Relaxed structures: Im-3m Ta(110) on Fm-3m SrF2(111)

11 cells of Ta(110) on 6 of SrF2(111), with [1-1-2] along [10-1]; the film is strained by +4.6% and −1.9% in the plane and −0.9% along its normal. The learned potential PET-MAD placed the film on the substrate, for up to three pairs of terminations. DFT then relaxed up to 6 Å on each side of the interface, with the rest of the substrate held and the rest of the film rigid, and the same atoms of each slab alone.

The interface (F72Sr36Ta55), relaxed in r2SCAN+rVV10:
163
Lattice="-8.1655 0 0 2.0414 -10.6073 0 0 0 43.2" pbc="T T F"
F -6.12 -10.605 6.627
F -2.037 -10.605 6.627
F -4.078 -7.069 6.627
F 0.004 -7.069 6.627
F -6.12 -3.534 6.627
F -2.037 -3.534 6.627
Sr -4.081 -9.429 7.442
Sr 0.002 -9.429 7.442
Sr -6.122 -5.894 7.442
Sr -2.039 -5.894 7.442
Sr -4.081 -2.358 7.442
Sr 0.002 -2.358 7.442
F -6.12 -8.25 8.281
F -2.037 -8.25 8.281
F -4.079 -4.715 8.281
F 0.004 -4.715 8.281
F -6.12 -1.179 8.281
F -2.038 -1.179 8.281
F -4.081 -9.427 9.919
F 0.001 -9.427 9.919
F -6.123 -5.892 9.919
F -2.04 -5.892 9.919
F -4.081 -2.356 9.919
F 0.001 -2.356 9.919
Sr -6.126 -8.25 10.758
Sr -2.043 -8.25 10.758
Sr -4.085 -4.714 10.758
Sr -0.002 -4.714 10.758
Sr -6.126 -1.178 10.758
Sr -2.043 -1.178 10.758
F -4.083 -7.072 11.595
F 0 -7.072 11.595
F -6.124 -3.536 11.595
F -2.041 -3.536 11.595
F -4.083 0 11.595
F 0 0 11.595
F -6.124 -8.25 13.262
F -2.041 -8.25 13.262
F -4.083 -4.714 13.262
F 0 -4.714 13.262
F -6.124 -1.179 13.262
F -2.041 -1.179 13.262
Sr -4.083 -7.072 14.095
Sr 0 -7.072 14.095
Sr -6.124 -3.536 14.095
Sr -2.041 -3.536 14.095
Sr -4.083 0 14.095
Sr 0 0 14.095
F -4.083 -9.429 14.928
F 0 -9.429 14.928
F -6.124 -5.893 14.928
F -2.041 -5.893 14.928
F -4.083 -2.357 14.928
F 0 -2.357 14.928
F -4.083 -7.072 16.595
F 0 -7.072 16.595
F -6.124 -3.536 16.595
F -2.041 -3.536 16.595
F -4.083 0 16.595
F 0 0 16.595
Sr -4.083 -9.429 17.429
Sr 0 -9.429 17.429
Sr -6.124 -5.893 17.429
Sr -2.041 -5.893 17.429
Sr -4.083 -2.357 17.429
Sr 0 -2.357 17.429
F -6.124 -8.25 18.262
F -2.041 -8.25 18.262
F -4.083 -4.714 18.262
F 0 -4.714 18.262
F -6.124 -1.179 18.262
F -2.041 -1.179 18.262
F -4.083 -9.429 19.929
F 0 -9.429 19.929
F -6.124 -5.893 19.929
F -2.041 -5.893 19.929
F -4.083 -2.357 19.929
F 0 -2.357 19.929
Sr -2.035 -8.256 20.716
Sr -6.126 -1.168 20.739
Sr -6.141 -8.233 20.773
Sr -4.078 -4.724 20.783
Sr -0.002 -4.71 20.779
Sr -2.034 -1.19 20.761
F -4.05 -7.104 21.536
F -0.044 -7.061 21.51
F -6.118 -3.513 21.518
F -2.046 -3.477 21.634
F -0.013 -0.06 21.613
F -4.055 -0.007 21.614
F -6.29 -8.466 23.225
F -1.969 -8.202 23.187
F -6.119 -5.906 23.194
F -6.119 -1.262 23.202
F -3.87 -4.617 23.346
F -0.211 -4.617 23.33
F -2.044 -1.171 23.426
Sr -6.074 -3.653 23.93
Sr -4.186 -7.112 23.951
Sr 0.044 -6.999 23.951
Sr -2.046 -10.498 24.052
Sr -8.102 -0.051 24.124
Sr -2.042 -3.456 24.264
F -4.075 -9.424 24.529
F -2.149 -6.317 25.146
F 0.297 -2.504 25.103
F -4.464 -2.108 25.122
F 0.025 -9.162 25.2
Ta -2.331 -6.615 27.212
Ta -7.617 -2.738 27.202
Ta -4.7 -1.956 27.209
Ta 0.263 -8.603 27.29
Ta -5.141 -7.603 27.544
Ta 0.429 -5.704 27.541
Ta -4.966 -4.765 27.521
Ta -5.335 -10.53 27.636
Ta -2.512 -9.522 27.624
Ta -1.974 -0.936 27.599
Ta -2.187 -3.755 27.687
Ta 1.538 -9.542 29.749
Ta -3.836 -8.6 29.742
Ta -1.052 -7.623 29.668
Ta -6.435 -6.645 29.728
Ta -3.659 -5.701 29.726
Ta -6.256 -3.768 29.691
Ta -0.665 -1.868 29.728
Ta -6.047 -0.904 29.692
Ta -1.224 -10.513 29.756
Ta -0.87 -4.761 29.767
Ta -3.497 -2.782 29.754
Ta -5.324 -10.523 32.011
Ta -2.541 -9.559 32.011
Ta 0.243 -8.595 32.011
Ta -5.139 -7.63 32.011
Ta -2.355 -6.666 32.011
Ta 0.428 -5.702 32.011
Ta -4.953 -4.737 32.011
Ta -2.17 -3.773 32.011
Ta -7.551 -2.809 32.011
Ta -4.768 -1.845 32.011
Ta -1.984 -0.88 32.011
Ta -1.238 -10.518 34.352
Ta 1.545 -9.554 34.352
Ta -3.836 -8.589 34.352
Ta -1.053 -7.625 34.352
Ta -6.434 -6.661 34.352
Ta -3.651 -5.696 34.352
Ta -0.867 -4.732 34.352
Ta -6.249 -3.768 34.352
Ta -3.465 -2.804 34.352
Ta -0.682 -1.839 34.352
Ta -6.063 -0.875 34.352
Ta -5.318 -10.514 36.542
Ta -2.535 -9.549 36.542
Ta 0.249 -8.585 36.542
Ta -5.133 -7.621 36.542
Ta -2.349 -6.657 36.542
Ta 0.435 -5.692 36.542
Ta -4.947 -4.728 36.542
Ta -2.163 -3.764 36.542
Ta -7.545 -2.799 36.542
Ta -4.762 -1.835 36.542
Ta -1.978 -0.871 36.542

The strained slab of Im-3m Ta(110) alone (Ta55), relaxed in r2SCAN+rVV10:
55
Lattice="-8.1655 0 0 2.0414 -10.6073 0 0 0 22.4" pbc="T T F"
Ta -5.271 -10.601 6.703
Ta -2.487 -9.633 6.703
Ta 0.298 -8.671 6.703
Ta -5.083 -7.707 6.703
Ta -2.3 -6.74 6.703
Ta 0.484 -5.779 6.703
Ta -4.898 -4.813 6.703
Ta -2.115 -3.848 6.703
Ta -7.496 -2.887 6.703
Ta -4.714 -1.919 6.703
Ta -1.931 -0.956 6.703
Ta -1.188 -10.599 8.908
Ta 1.596 -9.636 8.908
Ta -3.786 -8.671 8.909
Ta -1.002 -7.707 8.908
Ta -6.383 -6.743 8.908
Ta -3.6 -5.778 8.908
Ta -0.816 -4.814 8.908
Ta -6.198 -3.85 8.909
Ta -3.415 -2.885 8.908
Ta -0.631 -1.921 8.908
Ta -6.013 -0.957 8.909
Ta -5.271 -10.601 11.201
Ta -2.487 -9.637 11.201
Ta 0.296 -8.672 11.201
Ta -5.085 -7.708 11.201
Ta -2.302 -6.744 11.201
Ta 0.482 -5.78 11.201
Ta -4.9 -4.815 11.201
Ta -2.116 -3.851 11.201
Ta -7.498 -2.887 11.201
Ta -4.714 -1.922 11.201
Ta -1.931 -0.958 11.201
Ta -1.185 -10.596 13.542
Ta 1.599 -9.631 13.542
Ta -3.783 -8.667 13.542
Ta -0.999 -7.703 13.542
Ta -6.381 -6.739 13.542
Ta -3.598 -5.774 13.542
Ta -0.814 -4.81 13.542
Ta -6.196 -3.846 13.542
Ta -3.412 -2.881 13.542
Ta -0.628 -1.917 13.542
Ta -6.01 -0.953 13.542
Ta -5.265 -10.592 15.732
Ta -2.481 -9.627 15.732
Ta 0.302 -8.663 15.732
Ta -5.079 -7.699 15.732
Ta -2.296 -6.734 15.732
Ta 0.488 -5.77 15.732
Ta -4.894 -4.806 15.732
Ta -2.11 -3.841 15.732
Ta -7.492 -2.877 15.732
Ta -4.708 -1.913 15.732
Ta -1.925 -0.949 15.732
